Relaxed structures: Pmc21 AlInN2(100) [wurtzite (11-20)] on Immm CsO(011)

2 cells of AlInN2(100) on 3 of CsO(011), with [001] along [11-1]; the film is strained by +2.6% and −0.5% in the plane and −0.7% along its normal. The learned potential PET-MAD placed the film on the substrate, for up to three pairs of terminations. DFT then relaxed up to 6 Å on each side of the interface, with the rest of the substrate held and the rest of the film rigid, and the same atoms of each slab alone.

The interface (24 Al, 24 Cs, 24 In, 48 N and 24 O atoms), relaxed in r2SCAN+rVV10:
144
Lattice="2.1404 4.9187 0 -10.7018 4.9187 0 0 0 51.2" pbc="T T F"
Cs -0.017 1.579 6.594
Cs -6.438 6.498 6.594
Cs -2.157 6.498 6.594
O -8.581 4.653 7.317
O -4.301 4.653 7.317
O -0.02 4.653 7.317
O -8.58 5.663 8.432
O -4.299 5.663 8.432
O -0.019 5.663 8.432
Cs -6.434 3.758 9.075
Cs -2.153 3.757 9.075
Cs -8.574 8.676 9.075
Cs -8.561 5.817 11.538
Cs -4.281 5.817 11.538
Cs 0 5.817 11.538
O -6.421 3.91 12.174
O -2.14 3.91 12.174
O -8.561 8.829 12.174
O -6.421 4.888 13.32
O -2.14 4.888 13.32
O -8.561 9.807 13.32
Cs -4.281 2.982 13.956
Cs 0 2.982 13.956
Cs -6.421 7.901 13.956
Cs 0 0.122 16.395
Cs -6.421 5.04 16.395
Cs -2.14 5.04 16.395
O -4.281 3.134 17.031
O 0 3.135 17.031
O -6.421 8.053 17.031
O -8.561 4.112 18.177
O -4.281 4.112 18.177
O 0 4.112 18.177
Cs -2.14 2.206 18.813
Cs -8.561 7.125 18.813
Cs -4.281 7.125 18.813
Cs -8.537 4.224 21.309
Cs -4.318 4.246 21.298
Cs 0.045 4.269 21.253
O -2.124 2.348 21.848
O -8.547 7.204 21.859
O -4.302 7.19 21.97
O -2.126 3.373 22.902
O -8.537 8.202 22.936
O -6.421 3.292 23.032
Cs 0.012 1.515 23.725
Cs -2.09 6.313 23.72
Cs -6.416 6.319 23.841
N -4.301 2.476 26.706
N 0.667 3.111 26.71
N -9.657 4.941 26.697
N -4.669 5.59 26.688
Al -3.679 4.119 27.03
Al -3.915 7.181 27.032
Al 1.439 4.686 27.057
Al -9.039 6.576 27.076
In -0.735 2.869 28.303
In -6.064 5.332 28.296
In -1.444 6.16 28.299
In -6.787 8.623 28.292
N -1.473 0.804 28.41
N -6.819 3.273 28.406
N -2.422 4.211 28.409
N -7.759 6.669 28.421
N -4.325 2.404 29.989
N 0.646 3.071 29.984
Al -3.465 4.089 30.047
N -9.675 4.862 29.985
N -4.703 5.534 29.983
Al 1.277 4.863 30.053
Al -8.815 6.548 30.053
Al -4.072 7.325 30.05
N -1.483 0.809 31.645
In -0.694 2.852 31.644
N -6.834 3.268 31.645
N -2.429 4.168 31.643
In -6.044 5.312 31.644
In -1.483 6.136 31.644
N -7.78 6.627 31.643
In -6.834 8.595 31.644
N -4.327 2.403 33.277
N 0.672 3.082 33.276
Al -3.453 4.077 33.276
N -9.678 4.862 33.277
Al 1.273 4.88 33.277
N -4.679 5.541 33.276
Al -8.804 6.537 33.276
Al -4.078 7.339 33.277
N -1.483 0.809 34.91
In -0.694 2.852 34.909
N -6.834 3.268 34.91
N -2.429 4.168 34.909
In -6.044 5.312 34.909
In -1.483 6.136 34.91
N -7.78 6.627 34.909
In -6.834 8.595 34.91
N -4.327 2.403 36.543
N 0.672 3.082 36.542
Al -3.453 4.077 36.542
N -9.678 4.862 36.543
Al 1.273 4.88 36.542
N -4.679 5.541 36.542
Al -8.804 6.537 36.542
Al -4.078 7.339 36.542
N -1.483 0.809 38.175
In -0.694 2.852 38.175
N -6.834 3.268 38.175
N -2.429 4.168 38.174
In -6.044 5.312 38.175
In -1.483 6.136 38.175
N -7.78 6.627 38.174
In -6.834 8.595 38.175
N -4.327 2.403 39.808
N 0.672 3.082 39.807
Al -3.453 4.077 39.807
N -9.678 4.862 39.808
Al 1.273 4.88 39.808
N -4.679 5.541 39.807
Al -8.804 6.537 39.807
Al -4.078 7.339 39.808
N -1.473 0.799 41.428
In -0.688 2.85 41.43
N -6.824 3.258 41.428
N -2.423 4.183 41.427
In -6.039 5.31 41.43
In -1.473 6.153 41.435
N -7.774 6.642 41.427
In -6.824 8.612 41.435
N -4.329 2.437 43.106
N 0.689 3.091 43.103
Al -3.433 4.102 43.086
N -9.68 4.896 43.106
Al 1.275 4.896 43.086
N -4.662 5.55 43.103
Al -8.784 6.561 43.086
Al -4.076 7.356 43.086
N -1.48 0.875 44.614
In -0.811 2.83 44.581
N -6.831 3.335 44.614
N -2.367 4.217 44.62
In -6.162 5.289 44.581
In -1.409 6.04 44.582
N -7.718 6.676 44.62
In -6.76 8.5 44.582

The strained slab of Pmc21 AlInN2(100) [wurtzite (11-20)] alone (24 Al, 24 In and 48 N atoms), relaxed in r2SCAN+rVV10:
96
Lattice="2.1404 4.9187 0 -10.7018 4.9187 0 0 0 32" pbc="T T F"
N -4.306 2.477 7.047
N -9.657 4.937 7.047
N 0.677 3.122 7.059
N -4.674 5.581 7.059
Al -3.685 4.116 7.362
Al 1.438 4.705 7.36
Al -9.036 6.575 7.362
Al -3.913 7.164 7.36
In -0.727 2.868 8.62
In -6.078 5.328 8.62
In -1.445 6.158 8.612
In -6.796 8.617 8.612
N -1.476 0.809 8.734
N -6.827 3.268 8.734
N -2.417 4.206 8.739
N -7.768 6.665 8.739
N -4.327 2.397 10.318
N 0.641 3.069 10.317
N -9.678 4.857 10.318
N -4.71 5.529 10.317
Al -3.47 4.085 10.363
Al 1.274 4.86 10.365
Al -8.821 6.544 10.363
Al -4.076 7.319 10.365
N -1.489 0.803 11.965
In -0.699 2.846 11.964
N -6.84 3.262 11.965
N -2.434 4.162 11.963
In -6.05 5.306 11.964
In -1.489 6.13 11.964
N -7.785 6.621 11.963
In -6.84 8.59 11.964
N -4.333 2.397 13.597
N 0.666 3.076 13.596
Al -3.459 4.072 13.597
N -9.684 4.856 13.597
Al 1.267 4.874 13.597
N -4.685 5.535 13.596
Al -8.809 6.531 13.597
Al -4.084 7.334 13.597
N -1.489 0.803 15.23
In -0.699 2.846 15.229
N -6.84 3.262 15.23
N -2.434 4.162 15.229
In -6.05 5.306 15.229
In -1.489 6.13 15.23
N -7.785 6.621 15.229
In -6.84 8.59 15.23
N -4.333 2.397 16.863
N 0.666 3.076 16.862
Al -3.459 4.072 16.862
N -9.684 4.856 16.863
Al 1.267 4.874 16.862
N -4.685 5.535 16.862
Al -8.809 6.531 16.862
Al -4.084 7.334 16.862
N -1.489 0.803 18.496
In -0.699 2.846 18.495
N -6.84 3.262 18.496
N -2.434 4.162 18.494
In -6.05 5.306 18.495
In -1.489 6.13 18.495
N -7.785 6.621 18.494
In -6.84 8.59 18.495
N -4.333 2.397 20.128
N 0.666 3.076 20.127
Al -3.459 4.072 20.127
N -9.684 4.856 20.128
Al 1.267 4.874 20.128
N -4.685 5.535 20.127
Al -8.809 6.531 20.127
Al -4.084 7.334 20.128
N -1.479 0.793 21.748
In -0.693 2.845 21.75
N -6.83 3.253 21.748
N -2.429 4.177 21.747
In -6.044 5.304 21.75
N -7.78 6.637 21.747
In -1.479 6.147 21.755
In -6.83 8.607 21.755
N -4.335 2.431 23.426
N 0.683 3.085 23.423
Al -3.439 4.096 23.406
N -9.686 4.891 23.426
Al 1.27 4.89 23.406
N -4.668 5.544 23.423
Al -8.79 6.555 23.406
Al -4.081 7.35 23.406
N -1.486 0.87 24.934
In -0.817 2.824 24.901
N -6.836 3.329 24.934
N -2.373 4.211 24.941
In -6.168 5.283 24.901
In -1.414 6.035 24.902
N -7.724 6.67 24.941
In -6.765 8.494 24.902

The interface (24 Al, 24 Cs, 24 In, 48 N and 24 O atoms), relaxed in r2SCAN+rVV10:
144
Lattice="2.1404 4.9187 0 -10.7018 4.9187 0 0 0 51.2" pbc="T T F"
Cs -0.017 1.579 6.663
Cs -6.438 6.498 6.663
Cs -2.157 6.498 6.663
O -8.581 4.653 7.387
O -4.301 4.653 7.387
O -0.02 4.653 7.387
O -8.58 5.663 8.502
O -4.299 5.663 8.502
O -0.019 5.663 8.502
Cs -6.434 3.758 9.145
Cs -2.153 3.757 9.145
Cs -8.574 8.676 9.145
Cs -8.561 5.817 11.608
Cs -4.281 5.817 11.608
Cs 0 5.817 11.608
O -6.421 3.91 12.243
O -2.14 3.91 12.243
O -8.561 8.829 12.243
O -6.421 4.888 13.39
O -2.14 4.888 13.39
O -8.561 9.807 13.39
Cs -4.281 2.982 14.025
Cs 0 2.982 14.025
Cs -6.421 7.901 14.025
Cs 0 0.122 16.465
Cs -6.421 5.04 16.465
Cs -2.14 5.04 16.465
O -4.281 3.134 17.1
O 0 3.135 17.1
O -6.421 8.053 17.1
O -8.561 4.112 18.247
O -4.281 4.112 18.247
O 0 4.112 18.247
Cs -2.14 2.206 18.882
Cs -8.561 7.125 18.882
Cs -4.281 7.125 18.882
Cs -4.326 4.282 21.204
Cs 0.162 4.136 21.572
O -2.085 2.353 21.84
O -4.391 7.319 21.883
Cs -8.764 4.285 22.078
O -2.166 3.434 22.862
O -6.376 3.366 23.003
O -8.509 7.188 23.275
Cs -2.105 6.457 23.58
Cs -5.868 6.044 24.085
Cs -0.372 1.544 24.217
O -8.692 8.329 24.22
In -8.48 7.776 26.349
N -4.115 3.354 26.624
N -1.05 4.942 26.64
N -9.367 5.875 26.646
In -7.878 4.445 26.731
N -6.408 7.416 26.711
In -2.547 1.994 26.787
In -3.122 5.164 26.76
N 1.503 4.054 28.069
Al 0.272 0.797 28.159
N -0.979 2.249 28.16
Al -5.144 3.259 28.203
Al -0.369 4.048 28.162
N -6.343 4.71 28.186
Al -5.787 6.524 28.211
N -3.885 6.509 28.191
In -8.506 7.785 29.747
N -4.085 3.325 29.84
N -0.991 4.863 29.837
In -3.136 5.298 29.846
N -9.452 5.803 29.841
In -2.341 1.992 29.851
In -7.724 4.469 29.852
N -6.363 7.337 29.873
Al 0.239 0.766 31.462
N -0.987 2.23 31.462
Al -5.112 3.226 31.462
Al -0.386 4.028 31.462
N 1.506 4.011 31.462
N -6.338 4.69 31.462
Al -5.737 6.488 31.462
N -3.845 6.47 31.462
In -2.352 2.001 33.094
N -4.087 3.316 33.094
In -7.703 4.46 33.094
N -1.001 4.876 33.095
In -3.142 5.284 33.095
N -9.438 5.775 33.094
N -6.352 7.335 33.095
In -8.493 7.744 33.095
Al 0.239 0.766 34.727
N -0.987 2.23 34.727
Al -5.112 3.226 34.727
Al -0.386 4.028 34.727
N 1.506 4.011 34.728
N -6.338 4.69 34.727
Al -5.737 6.488 34.727
N -3.845 6.47 34.728
In -2.352 2.001 36.36
N -4.087 3.316 36.359
In -7.703 4.46 36.36
N -1.001 4.876 36.361
In -3.142 5.284 36.36
N -9.438 5.775 36.359
N -6.352 7.335 36.361
In -8.493 7.744 36.36
Al 0.239 0.766 37.992
N -0.987 2.23 37.992
Al -5.112 3.226 37.992
Al -0.386 4.028 37.993
N 1.506 4.011 37.993
N -6.338 4.69 37.992
Al -5.737 6.488 37.993
N -3.845 6.47 37.993
In -2.352 2.001 39.625
N -4.087 3.316 39.625
In -7.703 4.46 39.625
N -1.001 4.876 39.626
In -3.142 5.284 39.626
N -9.438 5.775 39.625
N -6.352 7.335 39.626
In -8.493 7.744 39.626
Al 0.229 0.778 41.222
Al -5.122 3.238 41.222
Al -0.38 4.014 41.221
Al -5.731 6.473 41.221
N -1.014 2.223 41.27
N 1.514 4.009 41.27
N -6.365 4.682 41.27
N -3.837 6.468 41.27
N -4.06 3.363 42.844
N -9.411 5.823 42.844
N -0.988 4.891 42.854
N -6.339 7.351 42.854
In -2.376 2.029 42.969
In -7.726 4.488 42.969
In -3.093 5.316 42.976
In -8.444 7.775 42.976
Al 0.021 0.82 44.211
Al -5.33 3.28 44.211
Al -0.207 3.869 44.217
Al -5.558 6.329 44.217
N -0.963 2.287 44.516
N 1.539 4.104 44.529
N -6.314 4.746 44.516
N -3.812 6.563 44.529

The strained slab of Pmc21 AlInN2(100) [wurtzite (11-20)] alone (24 Al, 24 In and 48 N atoms), relaxed in r2SCAN+rVV10:
96
Lattice="2.1404 4.9187 0 -10.7018 4.9187 0 0 0 32" pbc="T T F"
In -2.444 1.987 7.079
N -4.009 3.369 7.061
In -7.795 4.447 7.079
N -1.007 4.957 7.074
In -3.076 5.216 7.08
N -9.359 5.829 7.061
N -6.358 7.416 7.074
In -8.427 7.676 7.08
Al 0.275 0.805 8.593
N -0.954 2.253 8.575
Al -5.076 3.264 8.593
Al -0.379 4.061 8.594
N 1.507 4.066 8.573
N -6.305 4.713 8.575
Al -5.73 6.521 8.594
N -3.844 6.525 8.573
In -2.335 2.01 10.239
In -7.686 4.47 10.239
In -3.126 5.316 10.236
In -8.477 7.776 10.236
N -4.073 3.343 10.262
N -0.983 4.879 10.263
N -9.424 5.803 10.262
N -6.334 7.338 10.263
Al 0.249 0.779 11.875
N -0.977 2.243 11.875
Al -5.102 3.238 11.875
Al -0.376 4.041 11.875
N 1.515 4.023 11.876
N -6.328 4.702 11.875
Al -5.727 6.5 11.875
N -3.836 6.482 11.876
In -2.343 2.013 13.507
N -4.078 3.329 13.507
In -7.694 4.473 13.507
N -0.992 4.888 13.508
In -3.133 5.297 13.508
N -9.429 5.788 13.507
N -6.343 7.348 13.508
In -8.483 7.756 13.508
Al 0.249 0.779 15.14
N -0.977 2.243 15.14
Al -5.102 3.238 15.14
Al -0.376 4.041 15.14
N 1.515 4.023 15.141
N -6.328 4.702 15.14
Al -5.727 6.5 15.14
N -3.836 6.482 15.141
In -2.343 2.013 16.773
N -4.078 3.329 16.772
In -7.694 4.473 16.773
N -0.992 4.888 16.774
In -3.133 5.297 16.773
N -9.429 5.788 16.772
N -6.343 7.348 16.774
In -8.483 7.756 16.773
Al 0.249 0.779 18.406
N -0.977 2.243 18.405
Al -5.102 3.238 18.406
Al -0.376 4.041 18.406
N 1.515 4.023 18.406
N -6.328 4.702 18.405
Al -5.727 6.5 18.406
N -3.836 6.482 18.406
In -2.343 2.013 20.038
N -4.078 3.329 20.038
In -7.694 4.473 20.038
N -0.992 4.888 20.039
In -3.133 5.297 20.039
N -9.429 5.788 20.038
N -6.343 7.348 20.039
In -8.483 7.756 20.039
Al 0.239 0.791 21.635
Al -5.112 3.25 21.635
Al -0.371 4.027 21.634
Al -5.721 6.486 21.634
N -1.004 2.235 21.683
N 1.523 4.021 21.683
N -6.355 4.695 21.683
N -3.828 6.481 21.683
N -4.051 3.376 23.258
N -0.979 4.904 23.267
N -9.402 5.835 23.258
N -6.33 7.363 23.267
In -2.366 2.041 23.382
In -7.717 4.501 23.382
In -3.084 5.328 23.389
In -8.434 7.788 23.389
Al 0.03 0.833 24.624
Al -5.321 3.292 24.624
Al -0.198 3.882 24.63
Al -5.548 6.341 24.63
N -0.954 2.299 24.929
N 1.549 4.116 24.942
N -6.304 4.758 24.929
N -3.802 6.576 24.942
